Relaxed point defects in BiInTe (Pnma)

Each is one defect in a periodic cell, named by the atoms that it adds and removes. Nearby atoms may have rearranged, and its site needn't be the most stable one. Unless it was free, the lattice is the bulk crystal's, which may come from another functional.

Pb in place of one Bi atom (Bi15In16PbTe16, charge -1), relaxed in r2SCAN+rVV10:
48
Lattice="0 8.8286 -5.3926 0 -8.8286 -5.3926 -17.417 0 0" pbc="T T T"
In -2.926 -1.089 -10.066
Pb -16.97 1.105 -9.615
Bi -8.159 1.11 -8.985
In -11.648 -1.09 -8.881
Te -3.039 -3.283 -8.182
Te -3.09 1.12 -8.193
Te -14.376 -1.119 -8.027
Te -14.374 3.318 -8.025
In -5.762 -3.289 -7.36
In -5.761 5.534 -7.358
In -5.789 1.121 -7.318
Bi -9.273 -5.517 -7.222
Bi -9.279 -1.108 -7.2
Bi -9.28 3.319 -7.2
Bi -0.54 -1.088 -6.3
Bi -0.549 3.311 -6.295
Bi -0.505 -5.556 -6.241
In -14.473 -3.338 -6.174
In -14.472 1.098 -6.184
In -14.478 5.532 -6.174
In -14.593 -7.734 -5.993
Te -5.674 -5.503 -5.511
Te -5.659 -1.098 -5.478
Te -5.663 3.337 -5.478
Te -5.677 7.745 -5.507
Te -11.717 -7.734 -5.347
Te -11.739 -3.322 -5.327
Te -11.741 1.094 -5.326
Te -11.743 5.513 -5.323
In -2.924 -5.498 -4.672
In -2.917 -1.097 -4.633
In -2.924 3.331 -4.627
Bi -16.849 -3.306 -4.503
Bi -16.837 1.109 -4.499
Bi -16.854 5.519 -4.504
Bi -8.15 -3.314 -3.614
Bi -8.158 1.109 -3.626
Bi -8.152 5.532 -3.614
In -11.647 -5.552 -3.492
In -11.671 -1.119 -3.464
In -11.674 3.302 -3.464
Te -3.038 -3.309 -2.788
Te -3.039 1.115 -2.783
Te -14.366 -1.084 -2.604
Te -14.369 3.277 -2.6
In -5.772 1.122 -1.97
Bi -9.272 -1.103 -1.829
Bi -0.508 -1.049 -0.85

Pb in place of one Bi atom (Bi15In16PbTe16, charge +1), relaxed in r2SCAN+rVV10:
48
Lattice="0 8.8286 -5.3926 0 -8.8286 -5.3926 -17.417 0 0" pbc="T T T"
In -2.901 -1.096 -9.934
Pb -16.937 1.108 -9.645
In -11.63 -1.093 -8.992
Bi -8.13 1.107 -8.985
Te -3.034 -3.305 -8.075
Te -14.376 -1.099 -8.116
Te -3.058 1.129 -8.079
Te -14.38 3.277 -8.114
Bi -9.291 -5.522 -7.209
In -5.785 -3.293 -7.247
Bi -9.307 -1.103 -7.23
In -5.8 1.127 -7.244
Bi -9.307 3.313 -7.23
In -5.781 5.551 -7.246
In -14.477 -3.322 -6.269
Bi -0.594 -1.099 -6.286
Bi -0.6 3.311 -6.281
In -14.479 5.497 -6.263
Bi -0.52 -5.545 -6.203
In -14.462 1.088 -6.236
Te -11.762 -7.737 -5.465
Te -5.661 -5.495 -5.376
Te -11.735 -3.313 -5.409
Te -5.682 -1.088 -5.395
Te -11.726 1.085 -5.386
Te -5.685 3.337 -5.396
Te -11.734 5.49 -5.408
Te -5.66 7.747 -5.373
In -2.933 -1.074 -4.555
In -2.899 -5.475 -4.548
Bi -16.815 -3.289 -4.533
Bi -16.828 1.105 -4.541
In -2.939 3.332 -4.55
Bi -16.819 5.501 -4.529
In -11.633 -5.559 -3.596
Bi -8.128 -3.303 -3.583
Bi -8.12 1.107 -3.574
Bi -8.131 5.518 -3.586
In -11.65 -1.125 -3.527
In -11.648 3.291 -3.529
Te -3.029 -3.267 -2.684
Te -14.38 -1.116 -2.697
Te -3.035 1.126 -2.698
Te -14.375 3.288 -2.693
Bi -9.293 -1.096 -1.816
In -5.777 1.127 -1.839
Bi -0.525 -1.078 -0.813
In -14.633 1.083 -0.743

Pb in place of one Bi atom (Bi15In16PbTe16, atomic moments summing to 0.7 μB), relaxed in r2SCAN+rVV10:
48
Lattice="0 8.8286 -5.3926 0 -8.8286 -5.3926 -17.417 0 0" pbc="T T T"
In -2.92 -1.098 -10.01
Pb -16.971 1.109 -9.623
Bi -8.15 1.11 -8.989
In -11.641 -1.087 -8.92
Te -3.035 -3.298 -8.139
Te -14.38 -1.107 -8.055
Te -3.078 1.122 -8.148
Te -14.379 3.297 -8.058
In -5.773 -3.292 -7.321
In -5.797 1.124 -7.294
In -5.771 5.541 -7.318
Bi -9.277 -5.519 -7.21
Bi -9.288 -1.102 -7.209
Bi -9.289 3.315 -7.208
Bi -0.56 -1.094 -6.29
Bi -0.571 3.316 -6.286
Bi -0.509 -5.544 -6.213
In -14.474 -3.324 -6.196
In -14.464 1.095 -6.196
In -14.476 5.512 -6.201
In -14.616 -7.739 -6.033
Te -5.672 -5.5 -5.458
Te -5.673 -1.095 -5.45
Te -5.671 7.745 -5.455
Te -11.747 -7.733 -5.392
Te -5.674 3.337 -5.449
Te -11.738 -3.31 -5.35
Te -11.738 1.094 -5.332
Te -11.741 5.5 -5.344
In -2.922 -5.486 -4.62
In -2.931 -1.085 -4.611
In -2.935 3.329 -4.601
Bi -16.838 -3.292 -4.505
Bi -16.836 1.111 -4.516
Bi -16.838 5.508 -4.505
Bi -8.148 -3.308 -3.6
Bi -8.148 1.109 -3.604
Bi -8.152 5.527 -3.603
In -11.639 -5.552 -3.531
In -11.669 -1.117 -3.471
In -11.672 3.299 -3.468
Te -3.034 1.119 -2.753
Te -3.035 -3.285 -2.75
Te -14.381 -1.099 -2.628
Te -14.383 3.288 -2.621
In -5.773 1.124 -1.924
Bi -9.278 -1.098 -1.815
Bi -0.511 -1.068 -0.824
